Relaxed structures: I-42d AgAlS2(101) on I-4 ZnIn2Se4(100)

2 cells of AgAlS2(101) on 1 of ZnIn2Se4(100), with [010] along [010]; the film is strained by −0.1% and −1.8% in the plane and +0.9% along its normal. The learned potential PET-MAD placed the film on the substrate, for up to three pairs of terminations. DFT then relaxed up to 6 Å on each side of the interface, with the rest of the substrate held and the rest of the film rigid, and the same atoms of each slab alone.

The interface (16 Ag, 16 Al, 16 In, 32 S, 32 Se and 8 Zn atoms), relaxed in r2SCAN+rVV10:
120
Lattice="5.7044 0 0 0 11.5475 0 0 0 57.6" pbc="T T F"
Se 1.536 7.035 7.341
Se 4.326 10.201 7.292
In 0.022 8.534 8.657
Zn 2.514 6.176 9.25
In 3.219 11.057 9.34
Se 1.354 4.264 10.216
Se 4.468 1.53 10.338
Se 4.177 7.357 10.489
Se 1.326 9.952 10.587
Zn 0.011 0.024 11.874
In 2.836 2.9 11.857
In 5.69 5.774 11.86
Se 4.202 10.03 13.087
Se 1.624 7.292 13.209
Se 1.229 1.518 13.361
Se 4.354 4.256 13.482
In 2.852 0 14.711
Zn 2.852 5.774 14.711
In 0 8.661 14.711
Se 1.35 4.256 15.94
Se 4.476 1.518 16.061
Se 4.081 7.292 16.213
Se 1.502 10.03 16.334
Zn 0 0 17.563
In 2.852 2.887 17.563
In 0 5.774 17.563
Se 4.202 10.03 18.792
Se 1.624 7.292 18.913
Se 1.229 1.518 19.065
Se 4.354 4.256 19.187
In 2.852 0 20.415
Zn 2.852 5.774 20.415
In 0 8.661 20.415
Se 1.35 4.256 21.644
Se 4.476 1.518 21.765
Se 4.081 7.292 21.917
Se 1.502 10.03 22.039
Zn 0 0 23.268
In 2.852 2.887 23.268
In 0 5.774 23.268
Se 4.202 10.03 24.496
Se 1.624 7.292 24.617
Se 1.206 1.53 24.772
Se 4.328 4.295 24.915
In 5.671 8.62 26.035
In 2.834 11.538 26.1
Zn 2.866 5.787 26.265
Se 4.233 1.698 27.474
Se 1.445 9.952 27.637
Se 1.413 4.439 27.739
Se 4.122 7.445 27.694
Zn 0.08 0.248 28.428
In 0.238 6.26 29.17
In 2.823 2.846 29.518
Se 1.607 0.589 30.165
Se 4.324 4.793 30.466
S 1.424 7.446 31.146
S 4.312 1.875 31.69
Al 0.096 0.292 32.044
Al 2.806 5.804 31.96
S 4.644 9.903 31.996
S 1.55 4.01 32.394
Al 5.69 8.163 32.91
Al 2.795 2.329 33.245
S 4.171 6.616 33.538
S 1.458 0.6 33.784
Ag 3.136 10.199 34.01
Ag 0.003 4.718 34.26
S 1.114 8.637 34.824
S 4.054 2.895 35.001
Ag 5.538 0.998 35.694
Ag 2.727 6.873 35.657
S 1.379 4.873 36.416
S 4.171 10.569 36.379
Al 2.83 3.197 36.819
Al 5.682 8.97 36.819
S 1.631 1.409 37.451
S 4.484 7.182 37.451
Al 5.682 5.397 38.093
Al 2.829 11.171 38.093
S 4.251 3.714 38.484
S 1.399 9.487 38.484
Ag 0.005 1.817 39.36
Ag 2.857 7.59 39.36
S 3.987 0.047 39.974
S 1.135 5.821 39.974
Ag 2.856 4.041 40.58
Ag 0.003 9.815 40.58
S 1.393 2.152 41.461
S 4.245 7.926 41.461
Al 2.83 0.475 41.855
Al 5.682 6.249 41.855
S 4.484 4.46 42.488
S 1.631 10.234 42.488
Al 5.682 2.675 43.13
Al 2.829 8.449 43.13
S 4.251 0.992 43.52
S 1.399 6.766 43.52
Ag 2.857 4.869 44.396
Ag 0.005 10.643 44.396
S 1.135 3.099 45.01
S 3.987 8.873 45.01
Ag 2.867 1.32 45.621
Ag 0.015 7.094 45.621
S 4.234 5.211 46.505
S 1.381 10.985 46.505
Al 5.668 3.528 46.879
Al 2.816 9.302 46.879
S 4.5 1.715 47.538
S 1.648 7.488 47.538
Al 2.896 5.742 48.282
Al 0.044 11.516 48.282
S 1.513 3.932 48.48
S 4.366 9.706 48.48
Ag 2.55 1.693 49.08
Ag 5.402 7.467 49.08
Ag 5.448 4.74 49.824
Ag 2.596 10.514 49.824
S 0.805 0.406 50.312
S 3.658 6.18 50.312

The strained slab of I-42d AgAlS2(101) alone (16 Ag, 16 Al and 32 S atoms), relaxed in r2SCAN+rVV10:
64
Lattice="5.7044 0 0 0 11.5475 0 0 0 32" pbc="T T F"
S 4.346 1.906 6.56
S 1.493 7.68 6.56
S 1.58 4.077 7.371
S 4.433 9.851 7.37
Al 5.341 0.285 7.566
Al 2.489 6.059 7.567
Al 2.864 2.408 8.117
Al 0.011 8.182 8.117
S 1.542 0.596 8.625
S 4.395 6.369 8.624
Ag 0.166 4.412 9.437
Ag 3.015 10.188 9.435
S 3.985 2.806 10.064
S 1.132 8.58 10.064
Ag 0.015 1.03 10.598
Ag 2.868 6.804 10.597
S 1.429 4.907 11.566
S 4.28 10.68 11.565
Al 2.831 3.195 11.947
Al 5.683 8.969 11.947
S 1.633 1.407 12.58
S 4.485 7.181 12.58
Al 5.683 5.396 13.222
Al 2.831 11.169 13.222
S 4.252 3.712 13.613
S 1.4 9.486 13.613
Ag 0.006 1.815 14.489
Ag 2.859 7.589 14.489
S 3.988 0.046 15.102
S 1.136 5.819 15.102
Ag 2.857 4.039 15.709
Ag 0.005 9.813 15.709
S 1.394 2.151 16.59
S 4.246 7.925 16.59
Al 2.831 0.473 16.984
Al 5.683 6.247 16.984
S 4.485 4.459 17.616
S 1.633 10.233 17.616
Al 5.683 2.674 18.258
Al 2.831 8.448 18.258
S 4.252 0.99 18.649
S 1.4 6.764 18.649
Ag 2.859 4.867 19.525
Ag 0.006 10.641 19.525
S 1.136 3.098 20.139
S 3.988 8.871 20.139
Ag 2.868 1.318 20.749
Ag 0.016 7.092 20.749
S 4.235 5.21 21.633
S 1.383 10.983 21.633
Al 5.67 3.526 22.007
Al 2.817 9.3 22.007
S 4.501 1.713 22.667
S 1.649 7.487 22.667
Al 2.898 5.741 23.41
Al 0.045 11.514 23.41
S 1.515 3.93 23.609
S 4.367 9.704 23.609
Ag 2.551 1.692 24.209
Ag 5.403 7.465 24.209
Ag 5.449 4.739 24.953
Ag 2.597 10.512 24.953
S 0.807 0.405 25.44
S 3.659 6.179 25.44

The interface (16 Ag, 16 Al, 16 In, 32 S, 32 Se and 8 Zn atoms), relaxed in r2SCAN+rVV10:
120
Lattice="5.7044 0 0 0 11.5475 0 0 0 57.6" pbc="T T F"
Se 4.326 10.201 7.117
Se 1.536 7.035 7.165
In 0.022 8.534 8.481
Zn 2.514 6.176 9.075
In 3.219 11.057 9.165
Se 1.354 4.264 10.04
Se 4.468 1.53 10.162
Se 4.177 7.357 10.313
Se 1.326 9.952 10.411
Zn 0.011 0.024 11.698
In 2.836 2.9 11.681
In 5.69 5.774 11.685
Se 4.202 10.03 12.912
Se 1.624 7.292 13.033
Se 1.229 1.518 13.185
Se 4.354 4.256 13.307
In 2.852 0 14.535
Zn 2.852 5.774 14.535
In 0 8.661 14.535
Se 1.35 4.256 15.764
Se 4.476 1.518 15.885
Se 4.081 7.292 16.037
Se 1.502 10.03 16.159
Zn 0 0 17.387
In 2.852 2.887 17.387
In 0 5.774 17.387
Se 4.202 10.03 18.616
Se 1.624 7.292 18.738
Se 1.229 1.518 18.89
Se 4.354 4.256 19.011
In 2.852 0 20.24
Zn 2.852 5.774 20.24
In 0 8.661 20.24
Se 1.35 4.256 21.468
Se 4.476 1.518 21.59
Se 4.081 7.292 21.742
Se 1.502 10.03 21.863
Zn 0 0 23.092
In 2.852 2.887 23.092
In 0 5.774 23.092
Se 4.202 10.03 24.321
Se 1.624 7.292 24.442
Se 1.239 1.495 24.606
Se 4.349 4.26 24.709
In 5.661 8.608 25.934
In 2.852 11.503 25.949
Zn 2.83 5.752 25.964
Se 1.263 4.305 27.164
Se 4.42 1.583 27.279
Se 4.04 7.299 27.436
Se 1.488 9.971 27.598
Zn 0.302 0.299 28.483
In 2.762 2.984 28.782
In 0.273 6.165 28.931
Se 1.609 1.223 30.246
Se 3.715 4.93 30.273
Ag 1.538 6.824 31.111
S 1.389 9.398 31.673
Ag 3.141 11.156 31.741
S 4.893 4.322 32.08
Ag 0.452 2.211 32.368
Ag 3.26 8.344 32.887
S 4.893 0.193 33.35
S 2.031 5.963 33.479
Al 0.597 9.967 33.666
Al 3.46 4.304 33.831
S 2.256 2.444 34.242
S 5.088 8.239 34.483
Al 3.435 0.684 35.012
Al 0.54 6.392 35.068
S 1.96 10.576 35.385
S 4.888 4.668 35.524
Ag 0.737 2.736 36.247
Ag 3.384 8.692 36.338
S 4.569 1.093 36.923
S 1.717 6.866 36.923
Ag 3.437 5.086 37.529
Ag 0.585 10.86 37.529
S 1.975 3.198 38.411
S 4.827 8.971 38.411
Al 3.412 1.52 38.805
Al 0.559 7.294 38.805
S 5.065 5.506 39.437
S 2.213 11.28 39.437
Al 0.559 3.721 40.079
Al 3.411 9.494 40.079
S 4.833 2.037 40.47
S 1.981 7.811 40.47
Ag 0.587 0.14 41.346
Ag 3.439 5.914 41.346
S 1.717 4.144 41.96
S 4.569 9.918 41.96
Ag 3.437 2.365 42.566
Ag 0.585 8.138 42.566
S 1.975 0.476 43.447
S 4.827 6.25 43.447
Al 0.559 4.572 43.841
Al 3.412 10.346 43.841
S 5.065 2.784 44.474
S 2.213 8.558 44.474
Al 0.559 0.999 45.115
Al 3.411 6.773 45.115
S 1.981 5.089 45.506
S 4.833 10.863 45.506
Ag 3.428 3.177 46.43
Ag 0.576 8.95 46.43
S 1.707 1.393 47.001
S 4.559 7.166 47.001
Ag 0.723 5.542 47.648
Ag 3.575 11.316 47.648
S 4.948 3.586 48.425
S 2.096 9.36 48.425
Al 0.58 1.789 48.942
Al 3.432 7.563 48.942
Al 3.053 3.911 49.498
Al 0.201 9.684 49.498
S 5.005 0.12 49.699
S 2.153 5.894 49.699
S 2.058 2.289 50.503
S 4.91 8.063 50.503

The strained slab of I-42d AgAlS2(101) alone (16 Ag, 16 Al and 32 S atoms), relaxed in r2SCAN+rVV10:
64
Lattice="5.7044 0 0 0 11.5475 0 0 0 32" pbc="T T F"
S 4.255 3.779 6.559
S 1.403 9.553 6.559
Ag 0.376 5.194 6.998
Ag 3.228 10.968 6.998
Ag 0.313 2.473 7.762
Ag 3.165 8.247 7.763
S 4.953 0.254 8.386
S 2.1 6.028 8.386
Al 3.491 4.227 8.586
Al 0.639 10.001 8.586
S 2.25 2.473 9.319
S 5.102 8.247 9.32
Al 3.415 0.667 9.995
Al 0.563 6.44 9.995
S 4.833 4.756 10.356
S 1.981 10.53 10.356
Ag 0.622 2.869 11.238
Ag 3.474 8.643 11.238
S 4.586 1.099 11.863
S 1.734 6.873 11.863
Ag 3.454 5.093 12.47
Ag 0.602 10.867 12.47
S 1.992 3.204 13.351
S 4.844 8.978 13.351
Al 3.428 1.527 13.745
Al 0.576 7.301 13.745
S 5.082 5.513 14.377
S 2.23 11.286 14.377
Al 0.576 3.728 15.019
Al 3.428 9.501 15.019
S 4.85 2.044 15.41
S 1.997 7.818 15.41
Ag 0.604 0.147 16.286
Ag 3.456 5.921 16.286
S 1.734 4.151 16.899
S 4.586 9.925 16.899
Ag 3.454 2.371 17.506
Ag 0.602 8.145 17.506
S 1.992 0.483 18.387
S 4.844 6.256 18.387
Al 0.576 4.579 18.781
Al 3.428 10.353 18.781
S 5.082 2.791 19.413
S 2.23 8.565 19.413
Al 0.576 1.006 20.055
Al 3.428 6.779 20.055
S 1.997 5.096 20.446
S 4.85 10.87 20.446
Ag 3.445 3.183 21.37
Ag 0.593 8.957 21.37
S 1.724 1.399 21.941
S 4.576 7.173 21.941
Ag 0.74 5.549 22.588
Ag 3.592 11.323 22.588
S 4.965 3.593 23.365
S 2.113 9.366 23.365
Al 0.597 1.796 23.882
Al 3.449 7.57 23.882
Al 3.07 3.917 24.437
Al 0.217 9.691 24.437
S 5.022 0.127 24.639
S 2.17 5.901 24.639
S 2.075 2.296 25.443
S 4.927 8.07 25.443
